Relaxed structures from a DFT study of B on Ge's site at the 90° Shockley partial in Ge (Fd-3m)

They can include metastable forms and reference structures, such as a clean host or a free molecule. Learned potentials proposed many of the starting structures, and made any amorphous part.

The defect in the dipole's cell (BGe575, charge -1), relaxed in r2SCAN:
576
Lattice="19.6782 -19.7375 0.0104 21.9969 19.7375 -0.0297 0 0 16.0607" pbc="T T T"
Ge 20.504 -16.854 0.015
Ge 22.785 -16.015 0.013
Ge 15.737 -13.564 0.012
Ge 22.697 -13.555 0.009
Ge 18.055 -12.733 0.013
Ge 24.975 -12.686 0.006
Ge 11.009 -10.3 0.016
Ge 18.028 -10.265 0.009
Ge 24.953 -10.243 0.001
Ge 20.351 -9.443 0.006
Ge 20.389 -6.981 0.005
Ge 15.736 -6.157 0.002
Ge 22.715 -6.156 -0.003
Ge 8.612 -6.146 0.009
Ge 8.528 -3.668 -0.002
Ge 15.843 -3.687 0.003
Ge 3.825 -2.878 0.021
Ge 18.219 -2.878 0.001
Ge 18.527 -0.425 0.009
Ge 1.124 0.415 0.031
Ge 20.862 0.416 -0.011
Ge 35.523 2.818 0.004
Ge 7.672 2.92 -0.005
Ge 21.155 2.868 0.002
Ge 14.357 3.023 0.016
Ge 30.619 3.572 0.034
Ge 23.504 3.696 -0.001
Ge 37.825 3.707 -0.004
Ge 16.661 3.767 0.003
Ge 30.649 6.077 0.013
Ge 16.719 6.203 0.006
Ge 23.61 6.158 -0.001
Ge 32.997 6.93 -0.011
Ge 19.026 7.007 -0.001
Ge 25.954 6.964 0.001
Ge 25.983 9.435 -0.002
Ge 12.153 9.465 -0.015
Ge 19.044 9.455 0.001
Ge 14.454 10.259 0.023
Ge 21.349 10.28 -0.007
Ge 28.315 10.256 0.01
Ge 21.311 12.738 -0.01
Ge 28.289 12.735 -0.004
Ge 16.711 13.509 -0.017
Ge 23.617 13.561 -0.011
Ge 23.518 16.023 -0.013
Ge 18.885 16.834 -0.016
Ge 31.83 -2.981 0.116
Ge 3.491 -0.414 0.082
Ge 7.949 0.45 0.072
Ge 14.423 12.691 0.053
Ge 13.926 0.645 0.274
Ge 32.463 -0.654 0.671
Ge 11.606 0.651 1.305
Ge 34.774 -0.631 1.715
Ge 11.042 3.004 1.841
Ge 12.2 -6.083 1.943
Ge 12.238 -3.576 1.875
Ge 28.566 -2.929 1.948
Ge 24.346 0.399 1.932
Ge 8.716 7.076 1.936
Ge 17.045 -16.854 2.022
Ge 19.338 -16.014 2.024
Ge 19.236 -13.555 2.018
Ge 26.125 -13.521 1.997
Ge 14.505 -12.795 2.018
Ge 21.538 -12.728 2.014
Ge 14.505 -10.297 2.01
Ge 21.508 -10.27 2.011
Ge 28.375 -10.239 1.978
Ge 16.845 -9.461 2.018
Ge 30.68 -9.46 1.987
Ge 9.839 -9.44 2.025
Ge 23.81 -9.432 2.011
Ge 16.884 -6.98 2.02
Ge 23.846 -6.98 2.007
Ge 30.661 -7.033 1.977
Ge 9.845 -6.929 2.012
Ge 19.231 -6.167 2.014
Ge 26.154 -6.159 1.992
Ge 5.031 -3.69 2.035
Ge 19.357 -3.699 2.012
Ge 26.246 -3.703 1.994
Ge 35.183 -3.023 1.993
Ge 21.717 -2.878 1.989
Ge 7.354 -2.827 2.044
Ge 14.684 -2.814 1.987
Ge 28.792 -0.463 1.951
Ge 21.977 -0.421 1.989
Ge 17.495 0.424 2.039
Ge 39.359 0.418 1.985
Ge 4.264 2.889 2.014
Ge 17.72 2.882 2.016
Ge 24.664 2.85 1.993
Ge 34.167 3.527 1.999
Ge 27.066 3.616 1.976
Ge 20.043 3.704 2.011
Ge 6.508 3.773 1.98
Ge 13.271 3.903 1.998
Ge 34.16 6.049 1.993
Ge 27.134 6.104 1.991
Ge 20.146 6.162 2.007
Ge 13.296 6.308 2.011
Ge 29.492 6.912 2.037
Ge 15.607 7.038 2.015
Ge 22.467 6.991 2.005
Ge 29.508 9.419 2.014
Ge 15.607 9.465 2.025
Ge 22.498 9.454 2.004
Ge 17.9 10.282 2.008
Ge 24.821 10.274 2.003
Ge 17.858 12.726 2.005
Ge 24.793 12.743 2.001
Ge 20.147 13.555 1.999
Ge 27.114 13.578 2.003
Ge 20.044 16.006 1.991
Ge 22.324 16.845 1.993
Ge 22.01 19.309 2.001
Ge 32.956 -6.269 2.094
Ge 32.902 -3.845 2.125
Ge 15.18 -0.381 2.086
Ge 4.667 0.436 2.088
Ge 31.707 2.752 2.112
Ge 7.082 -0.355 2.197
Ge 31.086 0.346 2.408
Ge 11.742 -0.355 3.609
Ge 35.745 0.347 3.823
Ge 11.134 -2.764 3.911
Ge 38.162 -0.439 3.933
Ge 27.666 0.367 3.937
Ge 9.886 3.859 3.861
Ge 9.871 6.284 3.92
Ge 20.512 -16.85 4.031
Ge 22.79 -16.008 4.032
Ge 15.727 -13.585 4.021
Ge 22.691 -13.556 4.023
Ge 18.047 -12.75 4.023
Ge 24.978 -12.723 4.016
Ge 11.008 -10.307 4.028
Ge 18.024 -10.282 4.021
Ge 24.941 -10.279 4.014
Ge 20.346 -9.458 4.019
Ge 27.232 -9.458 3.996
Ge 13.337 -9.429 4.009
Ge 20.384 -6.995 4.017
Ge 27.234 -7.031 4.003
Ge 13.356 -6.923 3.985
Ge 29.544 -6.297 4.005
Ge 22.705 -6.165 4.014
Ge 8.683 -6.058 4.031
Ge 15.72 -6.129 4.026
Ge 29.559 -3.893 3.983
Ge 36.307 -3.77 4.031
Ge 22.813 -3.708 4.011
Ge 15.802 -3.647 4.031
Ge 8.671 -3.535 4.024
Ge 3.794 -2.889 4.032
Ge 18.203 -2.864 4.023
Ge 25.135 -2.887 4.003
Ge 3.472 -0.423 4.037
Ge 25.349 -0.43 3.985
Ge 1.143 0.424 4.01
Ge 20.88 0.412 4.031
Ge 28.164 2.798 4.037
Ge 35.483 2.82 3.98
Ge 14.293 2.914 3.984
Ge 21.17 2.868 4.013
Ge 7.621 3.02 4.014
Ge 16.607 3.713 4.019
Ge 23.521 3.693 4.001
Ge 37.805 3.683 3.989
Ge 16.697 6.167 4.021
Ge 23.623 6.161 4.006
Ge 32.998 6.92 4.012
Ge 19.008 6.984 4.013
Ge 25.972 6.965 3.999
Ge 12.155 7.089 4.009
Ge 19.033 9.436 4.012
Ge 26.004 9.448 4.003
Ge 12.141 9.512 4.01
Ge 14.459 10.254 4.037
Ge 21.337 10.269 4.012
Ge 28.341 10.289 4.014
Ge 21.3 12.727 4.008
Ge 28.338 12.787 4.005
Ge 16.708 13.526 4.021
Ge 23.605 13.549 4.006
Ge 23.496 16.008 4.001
Ge 18.879 16.845 3.992
Ge 18.507 -0.41 4.085
Ge 14.036 0.45 4.065
Ge 30.608 3.566 4.149
Ge 30.644 6.072 4.081
Ge 14.436 12.676 4.068
Ge 31.789 -3.005 4.174
Ge 8.049 0.63 4.3
Ge 31.229 -0.653 4.716
Ge 10.36 0.643 5.342
Ge 28.913 -0.652 5.753
Ge 39.341 0.407 5.941
Ge 10.921 2.986 5.87
Ge 17.014 -16.865 6.033
Ge 19.317 -16.029 6.036
Ge 19.223 -13.568 6.035
Ge 26.123 -13.507 6.039
Ge 14.552 -12.743 6.028
Ge 21.528 -12.741 6.033
Ge 14.529 -10.264 6.014
Ge 21.494 -10.283 6.03
Ge 28.382 -10.252 6
Ge 23.798 -9.455 6.022
Ge 30.681 -9.45 6.036
Ge 9.838 -9.447 6.038
Ge 16.862 -9.446 6.026
Ge 16.897 -6.976 6.023
Ge 23.821 -7.007 6.024
Ge 30.672 -7.03 6.042
Ge 9.846 -6.94 6.035
Ge 19.239 -6.166 6.025
Ge 26.126 -6.203 6.016
Ge 12.196 -6.091 6.01
Ge 26.186 -3.767 6.019
Ge 5.013 -3.712 6.028
Ge 19.353 -3.704 6.024
Ge 12.229 -3.587 5.985
Ge 28.49 -3.031 6.002
Ge 21.7 -2.875 6.022
Ge 35.156 -2.923 6.027
Ge 7.316 -2.823 6.019
Ge 34.882 -0.455 5.952
Ge 21.989 -0.423 6.035
Ge 24.323 0.418 6.015
Ge 4.27 2.901 6.028
Ge 17.708 2.873 6.029
Ge 24.637 2.87 6.023
Ge 20.042 3.695 6.02
Ge 27.012 3.674 6.024
Ge 34.311 3.659 6.027
Ge 6.519 3.796 6.043
Ge 13.229 3.756 5.998
Ge 27.113 6.144 6.023
Ge 34.229 6.136 6.015
Ge 13.259 6.206 6.006
Ge 20.144 6.158 6.02
Ge 15.571 6.996 6.027
Ge 22.47 6.98 6.016
Ge 8.731 7.053 5.956
Ge 15.585 9.436 6.043
Ge 22.498 9.443 6.016
Ge 29.499 9.444 6.031
Ge 17.889 10.251 6.019
Ge 24.823 10.255 6.015
Ge 17.859 12.693 6.015
Ge 24.789 12.725 6.01
Ge 20.14 13.556 6.013
Ge 27.106 13.558 6.011
Ge 20.038 16.014 6.008
Ge 22.324 16.849 6.007
Ge 22.031 19.317 5.981
Ge 32.972 -6.264 6.087
Ge 32.938 -3.842 6.14
Ge 14.646 -2.814 6.068
Ge 6.802 -0.384 6.129
Ge 4.498 0.433 6.068
Ge 17.326 0.428 6.096
Ge 31.988 2.792 6.14
Ge 29.467 6.954 6.055
Ge 14.899 -0.345 6.203
Ge 32.602 0.378 6.439
Ge 10.229 -0.388 7.62
Ge 10.854 -2.802 7.915
Ge 27.949 0.328 7.86
Ge 36.031 0.377 7.926
Ge 9.889 3.847 7.912
Ge 20.503 -16.855 8.045
Ge 22.784 -16.016 8.044
Ge 15.735 -13.566 8.043
Ge 22.695 -13.557 8.04
Ge 18.053 -12.736 8.044
Ge 24.974 -12.689 8.038
Ge 11.009 -10.3 8.047
Ge 18.024 -10.268 8.04
Ge 24.949 -10.247 8.034
Ge 13.347 -9.455 8.025
Ge 20.347 -9.447 8.038
Ge 27.249 -9.426 8.009
Ge 13.382 -6.966 8.002
Ge 20.382 -6.984 8.039
Ge 27.268 -6.986 8.03
Ge 15.738 -6.158 8.034
Ge 22.707 -6.162 8.036
Ge 8.613 -6.146 8.04
Ge 36.299 -3.793 8.019
Ge 8.529 -3.668 8.028
Ge 15.848 -3.688 8.036
Ge 22.818 -3.7 8.037
Ge 3.823 -2.878 8.05
Ge 18.225 -2.88 8.039
Ge 25.15 -2.881 8.03
Ge 18.527 -0.426 8.041
Ge 25.522 -0.436 7.96
Ge 38.335 -0.437 7.986
Ge 20.862 0.414 8.023
Ge 28.21 2.795 7.992
Ge 35.521 2.816 8.037
Ge 7.673 2.921 8.026
Ge 21.157 2.867 8.033
Ge 14.356 3.025 8.044
Ge 23.506 3.696 8.034
Ge 37.823 3.705 8.027
Ge 16.661 3.767 8.032
Ge 30.651 6.076 8.048
Ge 16.719 6.204 8.035
Ge 23.611 6.158 8.031
Ge 9.863 6.269 7.966
Ge 32.998 6.93 8.021
Ge 19.026 7.007 8.028
Ge 25.958 6.957 8.039
Ge 12.158 7.055 8.013
Ge 25.985 9.43 8.032
Ge 12.147 9.48 8.026
Ge 19.043 9.455 8.03
Ge 21.348 10.28 8.023
Ge 28.316 10.254 8.041
Ge 21.309 12.738 8.02
Ge 28.289 12.735 8.026
Ge 16.711 13.51 8.016
Ge 23.616 13.561 8.018
Ge 23.516 16.022 8.015
Ge 18.877 16.832 8.018
Ge 29.575 -6.184 8.05
Ge 29.6 -3.742 8.087
Ge 3.49 -0.414 8.112
Ge 1.123 0.415 8.061
Ge 7.949 0.451 8.102
Ge 30.622 3.57 8.077
Ge 14.452 10.26 8.053
Ge 14.423 12.691 8.088
Ge 31.912 -2.987 8.187
Ge 13.926 0.646 8.303
Ge 32.467 -0.644 8.724
Ge 11.605 0.652 9.334
Ge 34.782 -0.631 9.755
Ge 12.237 -3.576 9.905
Ge 11.042 3.004 9.871
Ge 19.236 -13.555 10.049
Ge 26.125 -13.521 10.03
Ge 14.504 -12.797 10.05
Ge 21.538 -12.728 10.046
Ge 14.505 -10.299 10.042
Ge 21.508 -10.27 10.042
Ge 28.375 -10.24 10.015
Ge 30.679 -9.459 10.046
Ge 23.81 -9.432 10.044
Ge 23.844 -6.981 10.044
Ge 9.845 -6.929 10.043
Ge 26.153 -6.16 10.044
Ge 12.2 -6.083 9.974
Ge 26.247 -3.705 10.046
Ge 14.684 -2.814 10.018
Ge 28.791 -0.475 10.002
Ge 21.977 -0.421 10.023
Ge 24.347 0.4 9.973
Ge 39.362 0.418 10.018
Ge 4.264 2.889 10.045
Ge 17.719 2.882 10.045
Ge 24.663 2.85 10.029
Ge 34.165 3.522 10.034
Ge 27.067 3.607 10.042
Ge 20.043 3.704 10.041
Ge 6.508 3.773 10.011
Ge 13.271 3.903 10.027
Ge 34.159 6.046 10.025
Ge 27.135 6.098 10.038
Ge 20.145 6.162 10.037
Ge 13.296 6.309 10.04
Ge 15.607 7.038 10.044
Ge 22.467 6.991 10.036
Ge 8.716 7.075 9.968
Ge 29.507 9.418 10.046
Ge 22.497 9.454 10.034
Ge 17.9 10.282 10.038
Ge 24.821 10.274 10.033
Ge 17.858 12.726 10.037
Ge 24.793 12.743 10.03
Ge 20.147 13.555 10.03
Ge 27.114 13.578 10.033
Ge 20.044 16.006 10.021
Ge 22.324 16.845 10.021
Ge 22.011 19.309 10.033
Ge 17.045 -16.854 10.052
Ge 19.339 -16.014 10.054
Ge 16.844 -9.461 10.051
Ge 9.839 -9.441 10.056
Ge 16.883 -6.98 10.053
Ge 30.661 -7.033 10.067
Ge 32.961 -6.277 10.133
Ge 19.231 -6.167 10.051
Ge 5.03 -3.69 10.063
Ge 19.356 -3.699 10.06
Ge 35.188 -3.023 10.051
Ge 21.716 -2.878 10.059
Ge 7.354 -2.827 10.073
Ge 15.18 -0.381 10.115
Ge 4.666 0.436 10.118
Ge 17.495 0.425 10.07
Ge 29.492 6.911 10.071
Ge 15.607 9.466 10.056
Ge 32.914 -3.859 10.213
Ge 28.568 -2.936 10.151
Ge 7.082 -0.355 10.227
Ge 31.705 2.736 10.155
Ge 31.08 0.325 10.476
Ge 11.741 -0.355 11.638
Ge 11.133 -2.764 11.94
Ge 35.749 0.348 11.859
Ge 9.886 3.858 11.892
Ge 24.978 -12.722 12.048
Ge 24.943 -10.278 12.047
Ge 27.232 -9.457 12.03
Ge 13.336 -9.43 12.04
Ge 13.354 -6.924 12.016
Ge 25.358 -0.44 12.014
Ge 38.166 -0.438 11.967
Ge 27.688 0.302 12.027
Ge 1.145 0.424 12.041
Ge 35.486 2.821 12.012
Ge 14.293 2.913 12.012
Ge 21.168 2.869 12.045
Ge 7.62 3.018 12.045
Ge 16.607 3.713 12.048
Ge 23.519 3.692 12.036
Ge 37.808 3.684 12.02
Ge 23.623 6.16 12.037
Ge 9.871 6.281 11.951
Ge 32.997 6.918 12.043
Ge 19.008 6.984 12.043
Ge 25.97 6.969 12.034
Ge 12.158 7.08 12.043
Ge 19.033 9.436 12.041
Ge 26.002 9.451 12.035
Ge 21.338 10.269 12.042
Ge 28.34 10.29 12.044
Ge 21.301 12.727 12.038
Ge 28.337 12.788 12.035
Ge 23.605 13.55 12.035
Ge 23.498 16.009 12.029
Ge 18.892 16.847 12.027
Ge 20.513 -16.849 12.061
Ge 22.791 -16.007 12.062
Ge 15.729 -13.584 12.052
Ge 22.692 -13.556 12.054
Ge 18.05 -12.747 12.054
Ge 11.007 -10.308 12.059
Ge 18.028 -10.28 12.053
Ge 20.35 -9.454 12.051
Ge 20.391 -6.992 12.051
Ge 27.239 -7.032 12.053
Ge 22.712 -6.158 12.052
Ge 29.523 -6.233 12.072
Ge 8.682 -6.058 12.061
Ge 15.718 -6.129 12.057
Ge 36.324 -3.771 12.074
Ge 22.862 -3.705 12.066
Ge 15.798 -3.646 12.064
Ge 8.67 -3.535 12.053
Ge 3.796 -2.889 12.061
Ge 18.196 -2.863 12.061
Ge 25.203 -2.897 12.093
Ge 3.473 -0.423 12.067
Ge 18.507 -0.409 12.117
Ge 14.036 0.449 12.094
Ge 20.881 0.414 12.066
Ge 28.176 2.751 12.095
Ge 30.643 6.068 12.113
Ge 16.697 6.167 12.05
Ge 12.147 9.499 12.052
Ge 14.462 10.25 12.071
Ge 14.439 12.672 12.109
Ge 16.711 13.524 12.055
Ge 31.743 -3.034 12.238
Ge 30.607 3.561 12.186
Ge 29.448 -3.818 12.295
Ge 8.048 0.629 12.331
Ge 31.173 -0.7 12.785
Ge 10.359 0.642 13.373
Ge 28.842 -0.951 13.799
Ge 10.921 2.985 13.901
Ge 14.53 -10.263 14.045
Ge 28.384 -10.255 14.031
Ge 12.194 -6.091 14.04
Ge 26.167 -6.114 14.045
Ge 26.497 -3.667 14.045
Ge 12.224 -3.587 14.016
B 28.508 -3.032 14.023
Ge 7.315 -2.823 14.05
Ge 34.866 -0.456 13.978
Ge 24.332 0.41 14.047
Ge 39.344 0.41 13.972
Ge 13.231 3.748 14.028
Ge 20.039 3.697 14.05
Ge 34.23 6.137 14.045
Ge 13.264 6.195 14.036
Ge 22.469 6.98 14.046
Ge 8.731 7.051 13.987
Ge 22.497 9.443 14.046
Ge 24.821 10.26 14.045
Ge 17.863 12.691 14.046
Ge 24.788 12.728 14.04
Ge 20.143 13.555 14.044
Ge 27.106 13.558 14.042
Ge 20.05 16.014 14.04
Ge 22.333 16.85 14.038
Ge 22.033 19.318 14.012
Ge 17.018 -16.861 14.063
Ge 19.322 -16.023 14.067
Ge 19.23 -13.56 14.065
Ge 26.123 -13.508 14.069
Ge 14.552 -12.742 14.058
Ge 21.536 -12.728 14.063
Ge 21.511 -10.266 14.061
Ge 30.681 -9.453 14.067
Ge 9.837 -9.447 14.068
Ge 16.863 -9.445 14.056
Ge 23.817 -9.424 14.052
Ge 16.897 -6.975 14.053
Ge 23.864 -6.966 14.054
Ge 30.662 -7.035 14.074
Ge 9.845 -6.94 14.065
Ge 32.963 -6.263 14.119
Ge 19.24 -6.164 14.055
Ge 5.013 -3.712 14.058
Ge 19.358 -3.703 14.054
Ge 21.709 -2.876 14.053
Ge 35.158 -2.923 14.058
Ge 14.639 -2.813 14.098
Ge 21.995 -0.422 14.066
Ge 4.498 0.432 14.099
Ge 17.325 0.43 14.126
Ge 4.269 2.901 14.059
Ge 17.706 2.875 14.059
Ge 24.638 2.863 14.053
Ge 27.013 3.668 14.054
Ge 34.313 3.661 14.056
Ge 6.519 3.795 14.073
Ge 27.113 6.14 14.053
Ge 20.143 6.159 14.05
Ge 15.572 6.993 14.059
Ge 29.465 6.956 14.084
Ge 15.589 9.433 14.075
Ge 29.497 9.445 14.06
Ge 17.892 10.248 14.05
Ge 32.943 -3.842 14.178
Ge 6.802 -0.384 14.16
Ge 14.897 -0.344 14.233
Ge 31.993 2.791 14.167
Ge 32.578 0.373 14.456
Ge 10.229 -0.389 15.651
Ge 29.474 -3.652 15.83
Ge 27.964 0.275 15.84
Ge 10.852 -2.802 15.947
Ge 36.023 0.378 15.948
Ge 9.889 3.845 15.942
Ge 27.251 -9.42 16.036
Ge 13.381 -6.966 16.031
Ge 27.277 -6.981 16.039
Ge 29.56 -6.115 16.043
Ge 36.312 -3.794 16.039
Ge 22.867 -3.698 16.041
Ge 25.22 -2.895 15.997
Ge 25.533 -0.445 15.994
Ge 38.33 -0.435 16.013
Ge 28.217 2.758 15.999
Ge 9.864 6.267 15.996
Ge 12.162 7.044 16.04
Ge 13.346 -9.455 16.055
